Relaxed structures: amorphous Si66Al34 oxynitride with 32% N

A learned potential made each cell by melting and quenching, and DFT then relaxed it at 0 K.

A cell of the glass, with its volume free (Al13N19O41Si25), relaxed in r2SCAN+rVV10:
98
Lattice="10.5813 0 0 0 10.5813 0 0 0 10.5813" pbc="T T T"
Si 8.904 7.852 0.07
N 8.264 3.982 0.221
N 1.112 0.475 0.435
Si 0.209 1.87 0.518
Si 1.173 4.589 0.483
Si 5.28 5.195 0.677
N 9.353 9.372 0.683
O 3.741 9.186 0.788
Si 5.223 9.796 0.787
Si 5.583 2.183 1.003
O 1.361 5.998 1.196
O 4.231 6.35 1.25
O 9.064 6.659 1.173
O 0.832 3.219 1.271
N 4.648 3.657 1.279
Si 8.211 5.278 1.323
N 9.364 1.507 1.485
Si 8.384 2.881 1.565
O 6.126 8.733 1.584
N 5.028 0.697 1.673
N 6.578 5.734 1.721
O 6.9 2.374 1.933
Si 9.164 10.464 2.022
Al 2.701 6.396 2.233
Al 5.395 7.353 2.269
N 8.777 4.226 2.637
Si 4.065 3.878 2.919
O 2.767 4.82 2.996
O 7.893 10.074 2.952
O 10.419 10.159 3.014
Si 4.454 0.768 3.244
O 3.78 7.688 3.166
O 3.695 2.287 3.331
O 1.447 8.17 3.551
Al 6.633 5.498 3.709
Al 7.752 8.532 3.67
O 6.476 7.345 3.775
N 3.09 10.518 3.801
N 5.155 4.536 4.044
Si 2.922 8.844 3.951
Si 0.106 9.003 4.072
Si 9.248 4.277 4.256
N 9.359 7.952 4.374
O 5.515 0.695 4.519
N 0.012 5.269 4.832
Al 2.697 1.628 4.882
O 1.661 3.001 4.903
O 9.243 2.851 4.988
N 8.034 5.381 4.951
Si 9.418 6.5 5.294
O 0.664 9.847 5.358
Si 1.282 4.379 5.634
O 3.036 8.574 5.597
Al 4.371 4.339 5.678
O 4.192 2.508 5.761
Si 5.559 1.522 5.945
O 2.743 5.315 5.94
O 6.962 2.269 5.98
Si 8.538 2.47 6.438
Si 1.86 9.555 6.397
O 2.518 0.557 6.543
O 9.215 1.039 6.77
Al 7.649 5.118 6.828
O 5.579 4.719 6.9
O 9.157 6.615 6.884
Al 2.728 6.982 6.993
O 0.842 4.002 7.128
N 1.464 8.337 7.417
O 8.18 9.201 7.375
N 5.166 0.811 7.456
N 8.517 3.718 7.584
O 4.322 6.921 7.634
O 6.93 6.421 7.821
Si 8.777 0.001 7.939
Si 3.496 1.111 7.874
Si 5.406 5.862 8.132
Al 8.247 7.633 8.139
O 3.258 2.681 8.242
O 1.771 6.263 8.468
Al 1.441 4.531 8.607
O 7.646 0.865 8.75
O 10.087 10.25 8.823
Si 0.94 7.676 8.881
O 3.117 0.099 9.015
Si 6.043 0.824 8.975
O 9.866 7.452 9.228
Al 9.24 3.652 9.276
O 10.266 2.286 9.625
Al 4.13 3.427 9.631
N 5.159 5.045 9.585
O 0.1 4.774 9.778
O 7.567 7.77 9.809
N 5.477 2.135 9.907
O 5.802 10.081 9.893
O 2.462 4.17 10.056
N 1.299 8.646 10.163
Si 0.116 9.867 10.293
Al 2.518 9.966 10.463

A cell of the glass, with its volume free (Al13N19O41Si25), relaxed in r2SCAN+rVV10:
98
Lattice="10.4788 0 0 0 10.4788 0 0 0 10.4788" pbc="T T T"
O 7.729 3.235 0.149
Si 7.154 7.133 0.052
O 1.778 3.59 0.179
Si 9.561 0.453 0.254
N 2.908 1.051 0.326
O 2.446 9.087 0.411
Si 3.162 2.691 0.459
N 5.593 7.517 0.614
Al 2.185 7.312 0.772
O 8.415 7.171 1.016
O 9.471 9.508 0.967
O 0.513 7.296 1.118
Si 4.518 6.267 1.167
O 5.963 1.752 1.29
O 9.806 4.271 1.364
Si 8.546 3.309 1.524
Si 2.707 10.334 1.48
O 9.673 1.63 1.572
Si 9.678 8.039 1.582
N 3.875 3.269 1.843
Al 5.769 3.396 1.889
N 5.629 5.291 2.035
N 3.194 6.711 2.134
O 1.23 0.046 2.197
Si 0.434 1.351 2.711
O 3.763 10.052 2.684
N 7.495 3.288 2.787
O 1.465 2.557 2.913
O 9.588 8.279 3.214
Si 2.987 3.148 3.263
O 6.992 7.224 3.486
Si 5.918 5.994 3.58
Si 2.972 6.214 3.733
O 2.729 4.584 3.965
Si 3.704 0.233 4.176
O 10.289 0.951 4.162
N 3.835 1.954 4.205
Si 8.187 8.05 4.239
Si 7.344 3.525 4.436
O 1.705 6.985 4.357
N 4.507 6.506 4.474
O 6.4 4.837 4.63
N 7.728 9.611 4.757
O 2.238 10.301 4.794
Al 0.268 7.655 4.923
O 8.745 4.011 5.111
N 9.139 6.848 5.09
Si 0.851 0.464 5.335
N 6.657 2.215 5.281
N 4.873 10.468 5.433
Si 5.007 1.834 5.496
Si 6.384 9.547 5.804
Si 9.017 5.4 5.921
O 0.191 9.472 5.876
Si 4.761 7.07 6.047
O 6.091 7.977 6.039
Al 7.84 1.045 6.102
N 1.118 1.688 6.436
O 3.471 8.004 6.389
O 10.388 4.748 6.722
N 4.187 2.567 6.81
O 0.522 7.328 6.882
O 7.979 5.769 7.104
O 8.835 2.01 7.208
Si 2.595 2.081 7.246
N 6.939 10.357 7.182
Al 10.447 2.912 7.395
Si 0.273 8.825 7.44
Al 3.412 9.406 7.431
N 5.191 6.108 7.537
Al 0.944 5.84 7.648
O 2.694 5.864 7.835
Si 6.711 5.479 8.02
O 3.013 0.645 8.072
O 1.837 3.319 8.064
O 6.664 3.85 8.093
O 1.649 9.216 8.192
Al 5.139 2.95 8.312
O 9.46 9.057 8.286
Si 3.939 6.731 8.573
Al 7.916 9.79 8.553
N 4.223 8.438 8.779
Al 8.006 2.595 8.917
O 9.74 3.265 9.044
O 6.151 1.79 9.063
Al 2.526 4.619 9.313
O 0.79 5.489 9.355
O 7.052 8.458 9.436
Al 1.985 0.018 9.524
O 7.15 5.866 9.549
O 3.965 3.395 9.581
O 0.357 0.604 9.792
N 8.099 0.688 9.902
Si 5.393 8.728 9.921
N 3.507 6.104 10.159
Al 0.115 4.167 10.306
Si 6.436 1.024 10.461
O 5.474 10.203 10.456

A cell of the glass, with its volume free (Al13N19O41Si25), relaxed in r2SCAN+rVV10:
98
Lattice="10.4988 0 0 0 10.4988 0 0 0 10.4988" pbc="T T T"
O 10.241 6.867 0.247
Al 10.4 10.358 0.175
O 7.092 2.204 0.702
N 3.942 7.907 0.861
Si 4.827 9.446 0.936
Si 6.099 3.462 1.004
O 4.689 2.697 1.085
N 0.233 1.517 1.183
O 1.993 4.546 1.178
N 6.55 9.058 1.215
Si 8.01 9.982 1.351
N 9.142 4.152 1.515
N 9.562 9.164 1.513
Si 9.604 7.417 1.618
N 8.089 6.775 1.967
N 4.132 0.048 2.084
Si 4.218 1.785 2.344
Si 3.951 7.105 2.34
Al 9.542 2.56 2.409
O 6.368 4.328 2.396
Si 6.831 7.804 2.401
O 8.04 0.42 2.648
Al 1.375 1.458 2.733
Si 2.451 4.274 2.657
Al 8.081 5.062 2.679
O 5.538 6.799 2.655
O 3.705 5.468 2.828
N 2.826 2.605 2.882
N 0.197 7.295 2.938
Al 0.246 9.174 3.105
N 1.697 10.222 3.262
Si 3.304 9.788 3.441
O 5.355 1.925 3.529
O 3.432 8.132 3.487
O 8.214 2.733 3.575
O 0.286 2.408 3.773
O 1.399 4.922 3.751
Al 5.405 5.152 3.774
N 6.932 8.605 3.883
Si 0.257 6.027 4.018
O 9.302 5.136 4.246
Al 8.001 10.032 4.184
O 9.724 9.609 4.479
N 6.95 5.905 4.584
O 4.213 10.352 4.717
Si 5.301 1.067 4.896
Si 8.019 2.205 5.09
O 4.671 4.292 5.104
Si 7.081 7.544 5.175
N 7.056 0.705 5.324
Si 8.006 4.976 5.494
O 0.363 6.829 5.526
Al 0.364 2.722 5.585
O 7.317 3.534 5.725
O 9.334 1.973 5.946
O 8.431 8.041 5.935
Al 10.072 8.595 5.929
O 0.56 4.372 6.337
O 5.946 7.604 6.338
N 5.081 1.833 6.39
Si 4.761 3.517 6.522
O 1.439 1.872 6.611
Si 10.422 5.749 6.797
N 8.703 5.545 6.883
O 0.567 9.508 6.977
Al 6.356 0.753 7.166
O 3.334 3.447 7.3
O 5.649 4.348 7.649
Si 2.491 2.144 7.78
O 5.594 9.634 7.801
Si 6.133 7.919 7.911
N 10.342 6.845 8.126
N 2.793 0.445 8.174
Si 8.644 6.488 8.318
Si 1.177 10.155 8.319
O 7.714 7.829 8.401
O 7.095 1.434 8.526
O 3.372 8.431 8.525
Si 4.02 9.871 8.609
N 5.394 6.815 8.909
O 0.237 0.857 9.049
Si 5.335 5.129 9.037
O 2.072 2.804 9.278
Si 0.672 7.43 9.524
O 8.401 5.474 9.558
O 1.986 6.472 9.605
Al 3.692 7.089 9.649
O 9.046 2.808 9.667
O 3.828 5.06 9.656
N 0.871 9.096 9.666
O 0.317 4.281 9.791
Si 7.856 1.711 9.867
Al 0.445 2.39 9.963
Al 2.121 4.618 9.951
O 4.713 10.241 10.033
O 6.201 4.418 10.23
O 8.465 0.26 10.428
Si 9.297 4.4 10.379

A cell of the glass, with its volume free (Al13N21O42Si27), relaxed in r2SCAN+rVV10:
103
Lattice="10.7511 0 0 0 10.7511 0 0 0 10.7511" pbc="T T T"
O 3.987 8.636 0.142
Si 1.995 3.126 0.17
Al 10.075 3.395 0.478
O 2.436 10.56 0.541
Si 4.874 2.106 0.625
O 8.496 2.72 0.745
O 6.317 7.214 0.739
N 8.972 7.61 0.706
O 4.214 5.06 0.972
Al 7.256 3.999 1.124
O 1.135 8.159 1.086
O 5.783 3.185 1.492
O 10.625 4.596 1.5
Si 10.312 8.238 1.589
O 7.635 0.338 1.744
Si 7.639 7.01 1.718
O 1.768 2.797 1.789
N 4.445 1.242 2.041
O 10.278 1.442 2.087
Al 3.23 10.512 2.112
N 7.81 5.347 2.188
O 5.001 9.598 2.319
Al 6.033 0.274 2.42
Si 9.095 0.282 2.48
N 9.821 9.569 2.467
Al 3.889 5.502 2.62
Si 1.671 7.51 2.556
Si 1.006 1.716 2.72
N 2.148 5.939 2.799
Al 0.348 5.412 2.941
O 4.87 6.897 2.943
N 10.678 7.27 3.044
O 2.857 8.648 2.979
O 7.706 7.828 3.107
N 2.008 0.49 3.277
Si 4.525 8.387 3.324
O 7.954 2.988 3.404
Al 4.746 2.429 3.504
Si 8.289 4.595 3.678
O 4.716 4.292 3.829
Al 9.251 8.31 3.791
O 6.161 1.304 3.953
O 8.683 0.578 4.062
N 9.931 4.554 4.2
Si 7.67 1.758 4.427
O 0.734 2.209 4.4
O 4.975 8.949 4.729
Si 1.497 0.573 4.872
O 3.783 2.031 4.915
N 7.212 4.869 4.992
O 0.183 10.462 4.992
Si 0.176 3.657 5.213
Si 5.484 5.033 5.18
O 1.547 4.599 5.287
O 9.248 8.496 5.486
O 4.749 6.359 5.635
N 7.763 2.145 6.104
Si 10.24 9.555 6.142
Al 4.998 8.002 6.175
N 2.369 0.435 6.401
Si 3.4 1.81 6.441
Si 7.285 3.829 6.377
N 5.606 4.033 6.609
N 0.223 3.291 6.903
Si 1.642 4.383 6.922
N 0.833 8.869 6.877
O 9.318 10.665 6.919
O 6.534 8.219 6.993
O 3.596 8.671 6.971
N 2.94 3.301 7.209
Si 2.339 9.604 7.261
Si 8.242 0.998 7.375
O 4.744 1.776 7.532
O 8.196 4.438 7.539
Si 4.517 3.525 7.765
N 1.457 5.756 7.88
O 6.905 10.709 7.908
Al 1.044 7.57 8.113
Si 7.112 9 8.233
Al 10.314 2.799 8.539
N 8.763 1.822 8.73
Al 5.35 0.59 8.77
O 8.613 8.792 8.837
O 2.029 9.032 8.947
O 3.841 10.564 8.981
Si 8.35 4.862 9.077
O 4.61 4.18 9.199
O 8.033 6.414 9.259
Si 0.652 5.471 9.417
N 9.97 4.396 9.522
N 10.719 7.053 9.467
O 6.059 8.832 9.462
O 4.43 6.586 9.613
Si 9.134 7.514 9.773
O 7.252 4.074 10.002
Al 7.601 2.154 10.077
Si 3.033 9.693 10.097
N 5.936 1.459 10.21
O 0.626 2.454 10.217
Si 3.773 5.197 10.202
N 2.048 4.738 10.259
Si 5.258 7.757 10.398
O 3.44 2.471 10.632

A cell of the glass, with its volume free (Al13N19O41Si25), relaxed in r2SCAN+rVV10:
98
Lattice="10.625 0 0 0 10.625 0 0 0 10.625" pbc="T T T"
N 2.298 5.703 0.035
O 4.279 9.963 0.197
O 5.957 4.211 0.384
Al 0.391 5.507 0.462
O 2.373 8.264 0.469
Si 2.671 9.882 0.528
N 10.208 9.286 0.697
O 10.451 3.887 0.95
Si 9.096 7.992 1.041
O 9.867 6.581 1.149
O 10.516 1.372 1.265
N 4.953 7.242 1.334
Al 3.497 6.061 1.591
Si 0.295 10.465 1.748
Si 0.308 2.753 1.977
O 1.947 2.857 2.028
Si 5.917 4.35 1.991
N 7.696 8.255 1.956
N 1.986 10.354 1.984
O 4.32 4.624 2.309
Si 6.284 7.198 2.408
O 6.627 2.974 2.503
O 6.768 5.637 2.559
O 6.777 0.229 2.851
O 2.28 6.05 3.008
O 3.987 1.093 3.079
O 10.035 10.367 3.079
Si 2.648 2.049 3.224
Si 7.307 9.362 3.264
O 10.412 3.151 3.421
Si 6.947 1.753 3.512
O 0.09 8.033 3.788
Al 2.969 10.319 3.759
N 6.134 8.215 3.906
Al 1.698 7.439 4.026
O 3.095 8.566 3.952
Al 3.316 4.943 4.149
O 3.542 3.111 4.154
N 1.769 1.104 4.301
N 8.366 1.65 4.39
Si 10.025 9.372 4.357
O 4.502 6.12 4.513
O 5.929 2.034 4.75
Si 9.542 2.775 4.726
Al 4.513 7.79 4.745
N 8.335 9.399 4.686
Si 4.373 1.787 4.957
O 8.918 4.195 5.226
N 4.005 0.169 5.406
O 0.149 10.086 5.606
Al 8.013 0.437 5.752
Si 0.999 0.89 5.778
N 2.388 4.667 5.84
O 1.721 7.219 5.758
Al 7.024 8.528 5.8
N 10.503 2.175 6.017
O 6.478 10.272 6.205
O 4.159 2.639 6.487
Si 1.407 5.868 6.533
N 4.964 8.302 6.541
Si 4.891 10.076 6.61
Si 9.05 4.831 6.696
O 10.414 5.699 6.743
Si 3.561 4.192 6.985
O 7.635 5.536 7.013
O 7.987 8.273 7.187
N 1.828 0.72 7.287
O 8.431 1.072 7.299
N 4.749 5.417 7.269
Si 9.653 2.091 7.51
Al 3.295 1.68 7.77
O 9.156 3.642 7.836
Si 4.713 7.093 7.819
Si 6.326 5.272 7.976
O 4.582 0.313 8.066
O 2.051 5.918 8.102
N 2.937 3.442 8.479
O 10.496 9.834 8.549
O 6.441 3.783 8.565
Si 0.906 0.487 8.698
N 6.151 6.764 8.838
Al 7.397 8.097 8.759
N 10.549 1.827 8.935
N 3.711 7.743 9.018
Si 2.018 4.657 9.196
O 0.376 4.61 9.449
O 0.695 7.53 9.391
O 6.308 9.244 9.607
Al 5.42 0.141 9.69
Si 10.304 8.755 9.687
Si 2.288 7.277 9.755
O 1.949 0.099 9.917
Al 9.868 3.229 9.864
O 8.799 7.988 9.886
Si 6.687 3.122 10.035
O 5.974 1.682 10.096
O 8.243 3.081 10.365
Al 5.006 8.135 10.354

A cell of the glass, with its volume free (Al13N19O41Si25), relaxed in r2SCAN+rVV10:
98
Lattice="10.348 0 0 0 10.348 0 0 0 10.348" pbc="T T T"
O 6.207 3.222 0.129
Al 9.018 5.965 0.378
O 1.769 7.582 0.643
N 7.248 6.178 0.827
Si 2.148 9.432 0.823
N 0.47 9.739 0.837
Si 2.235 4.079 0.932
Si 9.473 8.779 0.945
O 2.291 0.819 1.23
Al 0.454 1.236 1.282
O 0.847 3.143 1.284
N 3.533 3.097 1.318
O 4.813 6.724 1.279
O 7.816 1.105 1.351
Si 5.246 3.045 1.4
O 10.275 5.86 1.723
O 3.512 9.215 1.719
N 5.158 1.478 2.044
Si 1.398 6.649 1.976
Si 3.476 1.573 2.102
N 2.409 5.32 2.091
Si 4.637 8.136 2.16
O 6.081 8.988 2.167
Al 10.031 4.126 2.27
O 5.619 4.405 2.312
Si 7.077 5.311 2.329
Al 6.617 0.502 2.429
O 8.317 4.241 2.353
N 9.013 8.383 2.559
O 10.081 1.107 2.881
Al 4.125 5.527 2.903
N 1.308 7.785 3.262
Al 7.281 8.15 3.255
N 4.054 7.336 3.51
O 2.783 1.679 3.648
N 6.829 6.368 3.589
O 0.552 3.681 3.753
Si 10.114 8.194 3.938
N 7.537 0.447 4.022
Al 2.32 3.399 4.128
Si 9.216 0.648 4.18
O 4.941 0.173 4.4
N 3.707 4.462 4.404
Si 2.67 7.771 4.357
O 9.896 6.91 4.924
N 6.61 8.512 4.94
Al 3.398 0.488 5.028
N 9.946 9.571 5.029
Si 6.353 10.145 5.122
O 9.483 1.87 5.246
Si 10.198 3.274 5.23
Si 6.435 6.851 5.228
O 2.587 9.245 5.155
O 9.192 4.468 5.426
Si 3.731 5.46 5.747
N 2.534 6.685 5.661
O 1.424 3.19 5.834
Si 9.154 5.989 6.03
N 5.22 6.084 6.221
O 3.34 1.638 6.342
N 7.67 6.529 6.324
O 6.226 0.521 6.589
Si 10.102 9.491 6.769
Al 2.583 7.975 6.924
Si 2.558 2.832 7.037
O 3.231 4.375 7.178
O 0.099 0.587 7.413
O 3.968 8.899 7.405
O 9.837 5.691 7.521
O 0.917 8.517 7.473
Al 6.511 5.966 7.58
O 8.768 8.964 7.585
O 9.76 3.071 7.714
Si 5.982 1.211 8.017
O 5.327 2.735 8.088
N 7.43 4.467 8.228
Si 9.094 4.437 8.344
Si 0.216 1.848 8.393
O 1.788 2.322 8.372
O 2.492 6.883 8.424
O 7.446 1.331 8.669
Al 3.345 5.394 8.733
O 7.077 7.281 8.862
Si 4.231 9.255 8.932
O 5.013 0.323 8.998
Si 6.081 3.891 9.002
Si 8.384 8.233 8.956
N 5.178 5.435 9.143
Al 1.171 7.731 9.228
O 2.669 9.384 9.583
O 2.249 4.608 9.788
O 5.062 8.171 9.797
O 9.958 1.518 9.893
O 9.536 4.557 9.887
N 9.687 7.531 9.905
Al 8.224 0.915 10.097
Si 5.852 6.725 10.225
O 8.241 9.406 10.197
